Relaxed structures: amorphous SiO2/HfO2 with an oxide layer of 50% Li and 50% Te

Each slab has the added oxide between SiO2 below and HfO2 above. Learned potentials melted, quenched and relaxed it. DFT then relaxed only its middle, for up to 12 steps.

A slab (Hf24Li4O106Si24Te4), relaxed in r2SCAN:
162
Lattice="10.5 0 0 0 10.5 0 0 0 29" pbc="T T F"
O 7.487 4.775 5.297
O 4.785 4.361 5.406
O 6.222 2.207 5.569
O 9.976 4.324 5.73
O 2.153 3.563 5.766
O 9.567 6.902 5.762
Si 6.265 3.812 5.855
O 1.538 8.068 5.982
O 0.274 1.742 6.056
Si 8.825 5.439 6.06
O 6.051 10.086 6.129
O 8.296 1.01 6.223
O 9.984 9.557 6.151
Si 0.625 3.317 6.3
Si 3.409 4.463 6.289
O 2.889 5.972 6.311
O 4.306 8.141 6.386
Si 10.488 8.053 6.5
Si 9.77 0.587 6.643
Si 6.728 1.001 6.553
Si 2.859 7.511 6.751
Si 5.507 8.925 7.132
O 6.395 3.799 7.476
O 8.242 5.737 7.546
O 6.797 7.999 7.57
O 3.838 4.085 7.823
O 0.604 3.731 7.854
O 6.477 1.127 8.181
O 0.049 7.833 8.152
O 9.853 0.628 8.25
O 2.609 7.785 8.334
Si 7.15 6.618 8.363
Si 5.287 4.387 8.485
O 4.895 9.647 8.451
O 5.663 5.964 8.551
Si 5.218 0.583 9.049
Si 1.274 8.168 9.159
Si 0.708 3.316 9.44
O 1.262 9.725 9.517
Si 0.292 0.492 9.557
O 1.282 1.761 9.571
O 7.812 7.064 9.763
O 9.659 3.227 10.029
O 5.427 3.859 10
O 4.377 1.324 10.066
O 1.814 4.118 10.191
Li 2.436 5.678 10.47
O 1.353 7.336 10.524
O 9.76 0.465 10.803
Li 2.916 2.51 10.771
Te 8.628 2.005 11.163
Si 7.152 7.234 11.248
O 6.056 8.419 11.275
O 6.327 5.868 11.424
Si 5.578 4.474 11.528
O 3.533 8.026 11.831
Si 2.001 7.588 12.043
O 4.042 4.579 12.057
O 8.358 7.577 12.29
O 6.571 3.552 12.412
O 1.929 6.01 12.465
Si 4.965 8.428 12.533
O 9.463 2.386 12.709
O 1.143 8.681 12.794
O 1.997 3.28 13.028
O 4.93 9.987 12.96
Si 2.757 4.743 13.105
O 7.428 0.599 13.186
O 1.815 0.706 13.617
O 5.38 7.343 13.619
Si 5.904 0.47 13.814
O 5.245 1.98 13.818
Si 6.286 3.235 14.033
Te 8.854 7.21 14.134
Si 1.218 9.723 14.114
Si 1.614 2.189 14.215
O 7.784 5.741 14.222
O 10.131 10.036 14.317
Hf 8.936 1.169 14.522
O 5.512 4.524 14.646
O 3.014 5.113 14.609
O 0.129 2.39 14.925
O 7.567 2.853 14.942
O 2.14 9.003 15.18
O 6.006 0.02 15.326
O 7.605 8.061 15.283
Hf 6.012 6.456 15.406
O 2.492 2.534 15.546
Hf 3.867 4.068 16.131
O 5.019 8.248 16.166
O 8.458 0.505 16.291
Li 4.775 0.878 16.647
O 5.271 2.753 16.629
Hf 7.07 9.541 16.803
Hf 0.798 3.016 16.936
O 7.157 5.485 16.896
O 4.655 5.766 16.886
Te 3.29 8.282 17.008
O 10.204 4.702 17.131
O 0.725 0.909 17.241
Hf 7.07 3.479 17.185
O 2.364 4.246 17.463
O 3.171 10.1 17.526
O 8.671 2.488 17.94
O 5.893 0.12 17.952
O 8.801 9.377 18.076
Hf 9.565 0.704 18.287
O 6.673 8.054 18.344
O 9.654 7.019 18.653
O 6.195 4.041 18.841
Te 9.458 5.176 18.824
Hf 5.622 5.999 18.816
O 4.221 7.834 18.759
O 0.891 2.645 18.909
Hf 2.16 0.77 19.047
O 3.385 2.366 19.352
Hf 2.342 4.037 19.532
Hf 5.365 9.447 19.461
Hf 8.313 8.165 19.68
O 0.363 0.152 19.815
O 0.545 5.159 19.882
O 3.937 5.245 19.858
Li 5.201 2.896 19.997
O 7.277 6.353 20
O 3.724 10.407 20.035
O 7.28 9.976 20.078
O 2.045 3.864 21.619
O 5.547 3.861 21.618
O 9.042 3.863 21.617
O 2.049 9.114 21.623
O 5.543 9.112 21.617
O 9.044 9.112 21.62
O 2.045 1.142 21.816
O 5.543 1.14 21.816
O 9.044 1.139 21.814
O 2.046 6.392 21.814
O 5.545 6.389 21.812
O 9.045 6.391 21.814
Hf 0.294 0.029 22.105
Hf 3.794 0.027 22.105
Hf 7.293 0.027 22.102
Hf 0.294 5.279 22.101
Hf 3.795 5.277 22.1
Hf 7.294 5.277 22.101
Hf 2.045 2.615 23.204
Hf 5.544 2.615 23.205
Hf 9.043 2.615 23.202
Hf 2.046 7.863 23.206
Hf 5.545 7.864 23.202
Hf 9.045 7.864 23.205
O 0.294 1.47 23.629
O 3.792 1.468 23.631
O 7.295 1.469 23.627
O 0.291 3.911 23.575
O 3.796 3.91 23.576
O 7.295 3.911 23.578
O 0.296 6.718 23.628
O 3.796 6.716 23.627
O 7.295 6.718 23.626
O 0.294 9.16 23.58
O 3.798 9.159 23.582
O 7.292 9.161 23.576

A slab (Hf24Li4O106Si24Te4), relaxed in r2SCAN:
162
Lattice="10.5 0 0 0 10.5 0 0 0 29" pbc="T T F"
O 8.751 1.072 5.29
O 0.899 1.515 5.407
O 9.747 3.645 5.497
O 7.981 8.925 5.567
O 6.188 0.344 5.768
O 3.649 1.097 5.822
O 9.071 6.394 5.774
Si 9.928 2.061 5.878
Si 7.746 10.481 6.007
O 7.373 4.471 6.146
Si 8.949 4.845 6.279
Si 2.13 1.106 6.405
Si 8.864 7.868 6.449
O 10.311 8.581 6.528
Si 5.07 1.144 6.62
O 5.533 2.681 6.786
O 1.906 10.106 6.982
Si 6.373 3.944 7.297
O 9.815 1.931 7.507
O 2.064 2.247 7.538
O 8.029 0.079 7.613
O 5.334 5.141 7.638
Si 0.784 9.171 7.665
O 9.45 4.824 7.836
O 8.181 7.773 7.934
O 4.922 0.519 8.12
Si 9.256 0.728 8.445
O 1.421 7.861 8.351
O 7.304 3.575 8.59
O 10.433 10.126 8.677
O 3.167 4.187 8.787
Si 4.35 5.271 8.906
Si 2.384 2.801 9.002
O 3.718 6.763 8.986
Si 8.528 4.501 9.142
Si 7.885 7.46 9.508
Si 2.292 7.284 9.583
Si 4.634 0.892 9.664
O 7.931 5.875 9.688
O 3.296 1.783 9.831
O 1.015 2.946 9.775
O 8.728 1.159 9.891
O 5.227 4.867 10.183
O 6.44 7.831 10.195
O 9.285 3.908 10.429
O 1.615 6.041 10.387
O 4.361 9.993 10.351
O 5.801 1.681 10.451
O 8.998 8.148 10.491
O 2.433 8.398 10.733
Si 0.14 3.299 11.056
Si 8.879 1.182 11.497
Si 3.527 9.282 11.521
Si 5.04 4.863 11.777
Si 6.092 7.649 11.799
O 10.247 1.964 11.892
Si 1.93 5.5 11.9
Si 6.048 1.968 12.042
O 0.974 4.209 12.065
O 3.467 5.052 12.094
Si 8.863 8.616 12.051
O 9.036 10.217 12.123
O 7.662 1.951 12.2
O 4.711 8.374 12.215
O 5.917 6.112 12.313
O 5.568 3.487 12.405
O 7.377 8.248 12.593
O 2.828 10.204 12.624
O 5.356 0.907 12.983
O 9.993 8.036 13.01
O 1.59 6.543 13.05
Li 1.387 0.546 13.696
Si 0.295 6.957 13.934
O 9.815 5.63 14.043
Hf 4.123 10.426 14.309
O 3.618 8.597 14.81
O 2.696 0.941 15.144
Te 8.686 0.671 15.207
O 0.07 0.827 15.311
O 0.836 7.603 15.303
Te 8.856 4.795 15.566
O 5.628 10.31 15.707
Te 4.457 4.139 15.849
O 8.582 9.474 15.93
O 5.437 2.518 15.955
Hf 2.652 7.932 16.343
O 10.441 4.006 16.385
O 8.79 6.475 16.363
Li 10.437 8.962 16.41
Te 6.418 8.614 16.513
O 2.751 5.904 16.55
O 8.141 1.744 16.696
O 3.044 3.219 16.676
Hf 1.767 0.951 16.953
O 1.548 9.493 17.013
O 4.718 7.983 17.169
O 5.258 5.063 17.274
Hf 5.44 1.236 17.544
Hf 1.664 4.522 17.639
O 8.149 4.347 17.801
O 3.599 0.508 17.948
O 6.599 10.028 17.876
O 10.263 0.599 18.009
Hf 9.533 2.57 18.018
O 1.115 2.603 18.172
O 7.222 7.664 18.299
Hf 8.9 6.35 18.432
O 0.208 5.564 18.501
O 2.721 7.765 18.642
Hf 4.354 6.317 18.695
O 10.037 8.039 18.838
O 5.678 2.605 18.894
O 2.845 5.018 19.145
Li 1.11 6.986 19.232
Hf 10.31 9.807 19.514
Hf 7.083 3.893 19.608
Hf 3.495 9.426 19.581
O 8.569 2.551 19.674
Hf 6.713 9.076 19.739
O 5.005 7.931 19.842
Li 3.986 3.666 19.942
O 5.364 5.163 20.046
O 8.34 5.511 20.129
O 8.478 10.177 20.115
O 1.725 10.282 20.086
O 5.229 10.455 20.064
O 3.416 3.964 21.756
O 6.918 3.965 21.754
O 10.424 3.971 21.759
O 3.418 9.216 21.752
O 6.922 9.214 21.753
O 10.417 9.22 21.754
O 3.419 1.242 21.949
O 6.921 1.241 21.948
O 10.419 1.248 21.945
O 6.921 6.491 21.949
O 10.421 6.497 21.948
O 3.419 6.49 21.951
Hf 1.667 0.13 22.234
Hf 5.169 0.128 22.236
Hf 8.671 0.129 22.238
Hf 1.669 5.378 22.243
Hf 5.169 5.377 22.24
Hf 8.671 5.38 22.238
Hf 3.419 2.713 23.34
Hf 6.92 2.712 23.338
Hf 10.42 2.714 23.34
Hf 3.42 7.964 23.337
Hf 6.921 7.964 23.337
Hf 10.421 7.967 23.338
O 1.67 4.008 23.719
O 5.168 4.006 23.712
O 8.667 4.006 23.71
O 1.668 9.259 23.707
O 5.169 9.257 23.709
O 8.668 9.257 23.713
O 1.668 1.565 23.764
O 5.17 1.565 23.762
O 8.671 1.565 23.766
O 1.67 6.818 23.767
O 5.17 6.816 23.763
O 8.671 6.815 23.765

A slab (Hf24Li4O106Si24Te4), relaxed in r2SCAN:
162
Lattice="10.5 0 0 0 10.5 0 0 0 29" pbc="T T F"
O 8.5 3.417 5.014
O 6.526 1.433 5.532
Si 7.221 2.867 5.934
O 3.839 0.305 6.102
O 5.876 3.805 6.147
Si 9.366 3.855 6.404
Si 5.399 0.698 6.499
O 0.466 3.497 6.624
O 9.153 5.465 6.556
O 6.089 9.77 6.766
O 1.533 9.385 6.953
Si 2.679 0.043 7.25
O 3.312 3.668 7.247
O 8.234 2.994 7.286
O 7.688 7.738 7.344
O 1.906 1.447 7.482
Si 1.785 3.06 7.549
Si 4.943 3.433 7.457
O 5.182 1.82 7.689
Si 8.811 6.591 7.677
O 10.291 7.312 7.869
Si 6.584 8.789 7.934
Si 1.046 8.331 8.132
O 5.672 4.279 8.637
O 2.461 7.602 8.575
O 5.242 8.067 8.556
O 3.459 9.999 8.596
O 8.081 5.749 8.874
O 1.367 3.552 9.045
O 7.314 9.8 8.983
Si 3.756 8.474 9.128
O 0.505 9.265 9.346
Si 6.892 4.885 9.628
O 7.676 3.547 10.194
O 3.467 2.705 10.344
Si 6.75 0.014 10.361
O 5.355 0.809 10.425
Si 2.041 3.438 10.526
Li 1.17 0.299 10.613
O 8.799 8.181 10.613
Si 10.412 8.366 10.601
O 3.919 8.27 10.708
O 6.392 5.783 10.844
O 0.499 6.882 10.764
O 7.898 1.012 10.911
O 2.808 0.234 11.126
Si 3.925 1.306 11.124
O 2.193 4.923 11.163
Si 7.829 2.565 11.438
O 6.491 9.251 11.428
O 1.082 2.501 11.494
O 0.362 9.385 11.744
Si 1.424 6.149 11.899
Te 7.667 8.009 12.152
O 9.176 2.796 12.297
Si 3.732 8.082 12.288
Li 5.569 5.192 12.351
O 6.619 2.849 12.486
O 2.329 7.335 12.493
O 4.207 1.879 12.649
Si 0.11 2.294 12.796
O 4.796 6.973 12.896
O 0.514 5.566 13.104
O 8.656 9.355 13.117
Si 10.277 9.669 13.227
O 3.994 9.367 13.253
O 0.084 0.76 13.353
Si 5.568 2.097 13.483
O 6.102 0.572 13.776
O 0.627 3.13 14.087
O 0.437 8.652 14.239
O 6.315 5.667 14.334
O 6.204 8.524 14.342
Si 5.166 9.849 14.308
Si 1.186 4.734 14.367
Si 5.416 7.032 14.421
O 2.733 4.794 14.477
O 5.327 3.028 14.768
Li 2.496 0.484 15.188
O 8.898 2.031 15.377
O 4.413 10.353 15.642
O 4.553 7.197 15.736
Te 6.575 4.288 15.833
O 0.343 4.885 15.761
Li 3.367 4.234 16.136
O 1.424 9.87 16.205
Te 0.283 8.398 16.317
Hf 10.462 2.973 16.36
Te 8.389 0.665 16.573
O 1.491 1.843 16.579
O 6.615 1.125 16.699
O 5.048 4.758 16.779
O 7.275 5.975 16.829
O 1.479 7.126 17.003
Hf 5.356 6.762 17.534
Hf 4.914 0.163 17.675
O 9.532 1.608 17.803
O 5.897 8.806 17.815
O 2.54 4.294 17.973
Hf 1.635 0.391 18.101
O 10.052 4.138 18.12
O 0.005 9.418 18.138
O 7.168 3.613 18.172
O 3.18 9.562 18.221
O 3.547 1.557 18.325
Hf 1.114 5.601 18.43
Hf 8.143 5.399 18.627
O 9.683 6.717 18.701
O 3.94 6.773 18.845
O 6.119 0.672 19.222
O 6.777 6.79 19.258
O 1.217 1.797 19.523
Hf 2.973 3.131 19.549
Hf 6.664 2.52 19.8
Hf 9.967 2.801 19.834
O 1.417 7.021 19.843
Hf 3.063 8.269 19.798
Hf 10.274 8.324 19.819
Hf 6.613 8.748 19.753
O 4.849 3.625 20.141
O 8.424 1.727 20.239
O 1.279 4.296 20.23
O 8.462 9.252 20.225
O 8.447 4.355 20.321
O 1.409 9.555 20.256
O 4.795 9.23 20.365
O 3.12 2.995 21.928
O 6.616 2.999 21.93
O 10.122 3.003 21.926
O 3.121 8.247 21.919
O 6.621 8.251 21.923
O 10.121 8.253 21.927
O 3.122 0.274 22.121
O 6.623 0.278 22.116
O 10.122 0.279 22.113
O 3.12 5.521 22.115
O 6.622 5.526 22.118
O 10.12 5.53 22.124
Hf 1.368 4.411 22.41
Hf 4.871 4.407 22.409
Hf 8.372 4.413 22.411
Hf 1.371 9.661 22.405
Hf 4.873 9.661 22.405
Hf 8.372 9.662 22.406
Hf 3.122 1.744 23.512
Hf 6.622 1.744 23.511
Hf 10.123 1.746 23.508
Hf 3.122 6.995 23.503
Hf 6.622 6.997 23.506
Hf 10.122 7 23.512
O 1.37 0.596 23.934
O 4.874 0.597 23.933
O 8.373 0.596 23.934
O 1.367 3.038 23.884
O 4.867 3.039 23.888
O 8.373 3.038 23.881
O 1.373 5.849 23.935
O 4.871 5.848 23.929
O 8.369 5.85 23.94
O 1.373 8.29 23.878
O 4.87 8.289 23.877
O 8.371 8.291 23.879

A slab (Hf24Li4O106Si24Te4), relaxed in r2SCAN:
162
Lattice="10.5 0 0 0 10.5 0 0 0 28" pbc="T T F"
O 1.021 2.878 5.033
O 8.848 3.365 5.012
O 9.662 0.844 5.163
O 3.728 3.622 5.198
O 1.872 5.429 5.219
O 8.555 5.945 5.242
O 8.934 8.699 5.16
O 5.6 1.878 5.501
O 6.349 4.383 5.494
Si 10.038 2.383 5.552
Si 2.183 3.877 5.628
Si 7.954 4.515 5.759
O 3.03 7.819 5.847
Si 5.149 3.364 5.946
Si 8.817 10.15 5.895
Si 9.135 7.288 5.961
O 4.617 9.996 6.015
O 7.244 10.468 6.011
O 0.26 7.228 6.139
Si 1.817 6.752 6.174
Si 5.798 0.552 6.391
Si 4.233 8.568 6.681
O 5.679 7.827 6.877
O 10.024 2.492 7.18
O 2.139 3.711 7.249
O 8.223 7.359 7.32
O 8.171 4.303 7.374
O 9.385 9.998 7.396
O 4.959 3.397 7.574
O 2.187 6.271 7.686
O 5.723 0.973 7.973
Si 6.803 7.678 8.046
Si 9.48 3.697 8.122
O 0.044 4.913 8.225
O 3.749 8.803 8.195
O 1.15 9.013 8.193
Si 1.66 4.864 8.281
Si 5.453 2.357 8.73
Si 10.202 9.527 8.677
O 6.766 9.072 8.775
O 6.278 6.464 9.067
Si 2.501 9.105 9.233
O 9.154 3.061 9.529
O 4.087 2.312 9.557
O 9.183 8.614 9.557
O 10.463 0.292 9.72
O 2.265 4.506 9.742
O 7.821 0.484 9.823
O 6.674 2.687 9.784
Si 7.792 9.392 9.968
O 2.735 0 10.102
Si 8.115 2.02 10.203
Si 3.487 3.568 10.372
O 2.202 7.962 10.383
Si 5.577 6.014 10.479
O 4.772 4.57 10.561
O 4.434 7.041 10.938
O 10.18 6.432 11.208
O 7.091 8.733 11.242
Si 10.142 0.551 11.325
Li 0.871 5 11.393
Si 2.618 0.969 11.489
O 2.685 2.672 11.453
O 9.016 1.764 11.556
O 6.769 6.103 11.604
Si 3.042 7.385 11.715
O 9.415 9.74 11.926
O 1.071 0.821 12.003
Si 7.189 7.519 12.312
Te 10.332 7.871 12.312
O 2.258 6.031 12.396
Li 4.699 9.41 12.546
O 3.7 0.562 12.589
O 3.248 8.383 12.888
O 8.619 7.464 13.084
O 6.075 8.006 13.349
O 0.814 4.45 14.009
Si 1.732 5.803 14.007
O 9.885 1.638 14.3
O 0.727 7.085 14.347
Te 8.321 0.714 14.76
Te 3.436 0.529 14.951
O 2.299 2.008 14.998
O 2.909 5.683 15.076
Te 5.525 7.172 15.103
O 2.029 9.82 15.099
O 7.559 2.509 15.34
Hf 0.552 2.954 15.357
O 6.898 5.846 15.485
O 9.388 9.541 15.48
Li 6.061 3.988 15.643
Hf 0.675 8.605 15.835
O 6.525 8.568 15.819
O 7.824 0.453 16.687
O 9.535 4.103 16.806
O 3.796 0.702 16.871
O 10.199 1.644 16.869
O 1.623 3.878 16.912
O 4.383 4.067 16.903
O 4.415 7.126 16.903
O 9.501 7.428 16.924
O 1.58 7.158 16.958
Hf 2.915 5.574 17.137
Hf 8.251 5.743 17.11
Hf 8.088 2.429 17.333
Hf 7.984 8.973 17.288
Li 2.82 2.391 17.531
O 7.077 4.239 17.746
O 0.85 9.375 17.793
O 7.106 7.112 18.058
O 6.349 1.945 18.302
O 6.307 9.495 18.36
Hf 4.925 0.467 18.549
Hf 0.134 0.624 18.556
Hf 5.283 3.78 18.607
Hf 0.335 3.871 18.565
Hf 0.305 7.296 18.582
Hf 5.237 7.689 18.627
O 1.459 5.588 18.83
O 1.344 2.132 18.902
O 9.375 5.73 18.947
O 4.249 5.71 19.012
O 9.127 9.322 18.982
O 3.988 2.274 19.106
O 9.196 2.29 19.072
O 3.917 9.21 19.102
O 5.17 0.494 20.712
O 10.418 0.491 20.693
O 5.168 3.993 20.712
O 10.418 3.986 20.697
O 5.171 7.488 20.711
O 10.418 7.492 20.694
O 2.642 0.49 20.899
O 7.889 0.487 20.896
O 2.644 3.987 20.902
O 7.889 3.989 20.89
O 2.645 7.492 20.901
O 7.89 7.487 20.887
Hf 3.76 2.238 21.198
Hf 9.007 2.239 21.174
Hf 3.761 5.74 21.195
Hf 9.008 5.738 21.174
Hf 3.759 9.241 21.194
Hf 9.007 9.238 21.173
Hf 1.166 0.488 22.282
Hf 6.425 0.486 22.294
Hf 1.17 3.986 22.284
Hf 6.426 3.988 22.291
Hf 1.169 7.489 22.282
Hf 6.427 7.485 22.289
O 10.375 2.238 22.649
O 10.376 5.739 22.649
O 10.374 9.244 22.648
O 2.317 2.236 22.719
O 5.131 2.242 22.671
O 7.574 2.239 22.707
O 2.316 5.738 22.711
O 5.13 5.74 22.671
O 7.574 5.738 22.705
O 2.315 9.239 22.715
O 5.13 9.241 22.666
O 7.573 9.232 22.708

A slab (Hf24Li4O106Si24Te4), relaxed in r2SCAN:
162
Lattice="10.5 0 0 0 10.5 0 0 0 29" pbc="T T F"
O 0.058 4.29 5.231
O 0.013 8.662 5.223
O 9.067 2.102 5.339
O 8.322 10.027 5.301
O 1.52 6.485 5.473
O 8.272 7.332 5.496
O 6.614 1.457 5.62
O 2.605 4.09 5.596
O 2.578 8.879 5.562
O 8.034 4.657 5.693
Si 9.26 3.594 5.899
Si 9.034 8.709 5.872
Si 8.101 0.973 5.975
Si 1.323 4.971 5.97
Si 1.286 8.006 5.951
O 4.821 10.1 5.986
O 4.25 2.17 6.08
O 4.728 7.453 6.117
O 4.949 4.838 6.418
Si 3.943 8.838 6.412
Si 5.319 1.043 6.476
Si 3.852 3.66 6.508
Si 8.076 6.075 6.5
Si 5.199 6.271 7.122
O 6.773 6.34 7.384
O 9.481 3.463 7.517
O 9.126 8.83 7.497
O 8.233 0.871 7.598
O 1.112 4.947 7.598
O 9.29 6.03 7.581
O 1.049 8.034 7.563
O 3.565 8.89 7.991
O 5.707 0.946 8.066
O 3.523 3.583 8.068
Si 10.117 4.784 8.221
Si 10.39 8.672 8.499
O 4.507 6.543 8.57
Si 7.152 0.854 8.817
O 1.491 1.993 8.845
O 0.22 10.214 8.821
Si 3.684 7.825 9.25
Si 2.756 2.934 9.307
Li 6.518 6.925 9.521
O 7.526 2.159 9.732
Si 0.743 0.875 9.785
O 10 4.88 9.806
O 10.011 7.868 9.831
O 7.274 10.081 9.825
O 2.372 7.437 9.983
Li 1.608 5.834 10.198
O 4.895 8.26 10.306
O 3.786 2.261 10.379
O 2.332 4.127 10.376
O 10.024 1.626 10.535
O 7.386 5.7 10.573
O 1.724 0.121 10.829
Si 8.563 2.149 11.004
Si 8.821 5.166 10.98
Si 9.842 7.924 11.451
Si 7.442 10.005 11.469
Si 3.313 3.353 11.575
O 8.687 3.647 11.641
Li 5.703 5.353 11.65
O 8.548 8.852 11.783
O 9.619 6.348 11.858
Si 4.826 8.532 11.929
O 7.961 0.971 11.987
O 0.664 8.547 12.177
O 6.026 9.636 12.16
Si 1.852 9.705 12.155
O 4.379 4.259 12.25
O 3.349 9.089 12.312
O 2.186 2.587 12.443
O 5.147 7.144 12.707
O 1.624 0.158 13.442
Si 1.837 1.762 13.789
O 0.395 2.271 14.328
Te 1.423 6.111 14.617
O 10.174 5.497 14.712
Te 5.635 6.452 14.651
O 3.07 1.973 14.798
O 6.712 7.97 14.762
O 2.019 4.426 15.191
O 4.103 7.134 15.487
O 4.425 9.909 15.456
Hf 10.234 3.595 15.661
Te 5.854 0.5 15.846
O 9.615 8.465 16.007
O 8.336 3.483 16.094
Hf 3.396 3.236 16.33
O 1.556 7.026 16.256
Te 10.169 10.299 16.331
O 6.868 5.994 16.442
Hf 7.801 7.843 16.51
O 5.272 3.692 16.607
Hf 3.095 8.661 16.578
O 7.185 9.845 16.635
O 1.457 9.882 16.684
O 0.132 2.189 17.123
O 0.269 4.73 17.385
O 3.144 1.712 17.52
Hf 7.061 4.055 17.519
O 5.886 1.206 17.642
O 2.995 4.661 17.753
O 4.307 9.454 17.919
O 9.491 10.29 18.093
Hf 1.596 6.03 18.326
O 2.823 7.618 18.304
Li 1.45 1.298 18.439
O 8.221 2.302 18.509
O 7.792 7.943 18.47
O 8.53 5.057 18.57
Hf 7.645 0.418 18.73
Hf 9.987 3.376 18.678
Hf 4.068 0.884 19.046
O 5.172 6.37 19.132
Hf 4.237 4.561 19.378
Hf 4.481 8.16 19.494
O 1.142 2.884 19.552
O 6.292 3.748 19.552
O 0.147 6.696 19.645
Hf 8.712 6.693 19.695
O 5.859 10.007 19.709
O 2.417 0.113 19.766
O 4.058 2.615 19.956
O 2.438 5.532 20.127
O 8.018 0.59 20.712
O 3.151 8.494 21.012
O 0.118 1.021 21.094
O 10.296 4.357 21.146
O 8.116 5.435 21.204
O 4.699 4.65 21.32
O 8.288 8.266 21.259
O 5.604 8.024 21.401
Hf 1.207 2.818 21.566
Hf 6.191 3.131 21.587
Hf 1.493 9.973 21.601
O 5.496 1.209 21.741
Hf 6.633 9.87 21.669
Hf 1.099 6.08 21.823
O 0.641 8.049 21.937
O 2.52 1.369 22.093
Hf 6.771 6.553 22.348
Hf 9.191 1.054 22.511
O 7.824 2.55 22.633
O 2.135 4.275 22.572
Hf 8.979 4.362 22.729
Hf 3.979 8.189 22.804
O 6.701 4.625 23.035
O 2.682 6.603 23.03
Hf 9.364 8.333 22.97
Hf 3.989 4.862 23.135
O 0.011 10.105 23.122
Hf 4.106 0.96 23.174
O 10.287 2.743 23.154
O 10.062 6.022 23.214
O 8.013 10.011 23.177
O 2.784 9.752 23.334
O 5.297 9.77 23.294
O 4.436 2.91 23.649
O 5.067 6.575 23.568
O 7.83 7.311 23.741

A slab (Hf24Li4O106Si24Te4), relaxed in r2SCAN:
162
Lattice="10.5 0 0 0 10.5 0 0 0 29" pbc="T T F"
O 4.976 3.59 5.454
O 7.311 4.863 5.505
O 5.118 6.359 5.514
O 6.064 8.851 5.566
O 5.819 0.955 5.655
O 8.28 0.032 5.787
O 0.345 1.408 5.833
O 8.697 2.614 5.76
O 3.318 1.573 5.932
Si 5.746 4.946 5.97
Si 4.845 2.131 6.206
Si 5.002 7.804 6.244
O 3.46 8.271 6.169
Si 6.719 10.214 6.191
Si 9.296 1.217 6.336
Si 8.514 4.124 6.318
O 9.864 5.05 6.263
Si 1.825 1.175 6.51
O 1.703 10.051 6.516
O 1.164 7.209 6.721
Si 2.095 8.552 6.996
Si 0.31 5.913 7.295
O 5.679 4.941 7.603
O 5.481 2.404 7.716
O 1.847 2.175 7.798
O 7.958 3.794 7.814
O 5.318 7.782 7.844
O 6.62 9.999 7.828
O 9.252 0.925 7.966
O 1.253 4.799 8.028
Si 6.4 3.652 8.287
O 9.771 6.56 8.32
O 2.117 8.838 8.594
Si 1.799 3.466 8.777
Si 5.643 9.071 8.777
O 8.858 8.914 8.995
O 4.357 10.012 9.095
O 3.299 3.96 9.196
Si 9.037 0.07 9.347
Si 9.524 7.533 9.577
Si 3.077 9.28 9.773
O 5.96 3.584 9.878
O 0.799 3.089 9.983
O 10.427 0.516 10.177
O 6.083 8.381 10.215
O 7.841 0.471 10.322
Si 4.348 3.389 10.279
O 3.907 1.863 10.472
O 0.39 7.704 10.496
O 3.562 7.908 10.457
O 8.489 6.764 10.594
O 2.553 10.226 10.942
Si 0.263 1.913 10.996
Li 7.784 2.136 11.051
Si 4.94 7.947 11.319
Si 3.03 1.115 11.618
O 4.062 4.1 11.713
O 9.492 2.366 11.86
O 2.194 6.088 11.853
Si 0.973 7.164 11.941
O 1.564 1.728 12.005
O 4.906 6.477 12.03
Si 8.649 6.659 12.197
Si 3.627 5.526 12.359
O 4.865 9.031 12.47
O 10.197 6.346 12.579
Te 8.676 9.93 12.67
O 7.702 5.506 12.825
O 3.99 1.128 12.897
O 8.194 8.075 12.893
O 1.339 8.424 12.884
O 7.087 0.004 13.313
Li 9.437 3.115 13.533
O 3.471 5.176 13.946
Li 4.419 2.662 13.954
Hf 5.048 10.218 14.006
O 6.52 3.752 14.387
Si 7.377 5.149 14.381
O 9.708 9.954 14.399
Hf 1.396 9.475 14.577
O 8.456 1.96 14.806
O 5.727 1.386 15.026
O 3.214 10.247 14.991
O 8.811 4.809 15.063
O 6.584 6.294 15.15
O 5.428 8.644 15.244
Si 6.947 2.415 15.268
O 3.141 2.919 15.437
O 0.968 0.792 15.68
O 1.059 4.604 15.667
Te 2.906 4.742 15.742
O 1.316 8.041 15.82
Hf 9.486 0.738 16.1
Te 6.395 7.707 16.484
Hf 2.722 1.155 16.683
Hf 9.789 4.617 16.745
O 7.033 2.657 16.859
O 7.869 10.438 17.005
O 9.838 2.601 17.257
O 5.097 6.64 17.333
O 4.538 1.919 17.556
O 10.217 9.726 17.572
O 2.518 9.84 17.611
O 0.08 6.317 17.724
Hf 1.204 8.261 17.792
O 5.459 9.659 17.765
Hf 6.426 1.04 17.9
O 8.364 5.029 18.087
O 2.152 2.052 18.378
O 3.032 4.6 18.471
O 2.627 7.241 18.802
Li 1.454 5.466 18.972
O 8.041 8.006 19.029
Hf 4.293 6.114 19.115
Hf 3.786 2.84 19.168
Te 4.15 9.545 19.167
Hf 9.045 9.73 19.18
O 7.961 1.173 19.268
Hf 9.559 2.515 19.29
Hf 9.18 6.402 19.252
O 5.149 0.851 19.725
O 5.215 4.379 19.746
O 10.437 4.383 19.724
O 0.028 8.094 19.675
O 10.481 0.891 19.765
O 5.173 7.956 19.768
O 4.032 2.679 21.379
O 9.283 2.674 21.378
O 4.034 6.171 21.373
O 9.281 6.176 21.373
O 4.032 9.688 21.371
O 9.28 9.687 21.369
O 1.307 2.677 21.577
O 6.557 2.673 21.567
O 1.304 6.174 21.57
O 6.556 6.169 21.574
O 1.305 9.678 21.567
O 6.554 9.673 21.571
Hf 0.189 0.927 21.862
Hf 5.438 0.924 21.859
Hf 0.191 4.423 21.865
Hf 5.439 4.42 21.864
Hf 0.192 7.926 21.857
Hf 5.444 7.922 21.861
Hf 2.775 2.675 22.965
Hf 8.022 2.671 22.96
Hf 2.777 6.174 22.956
Hf 8.027 6.17 22.959
Hf 2.776 9.678 22.954
Hf 8.027 9.675 22.956
O 4.065 0.927 23.333
O 9.314 0.923 23.334
O 4.067 4.425 23.337
O 9.314 4.426 23.333
O 4.069 7.927 23.326
O 9.319 7.928 23.326
O 1.623 0.924 23.388
O 6.871 0.924 23.385
O 1.626 4.428 23.391
O 6.875 4.419 23.389
O 1.63 7.926 23.379
O 6.88 7.921 23.385
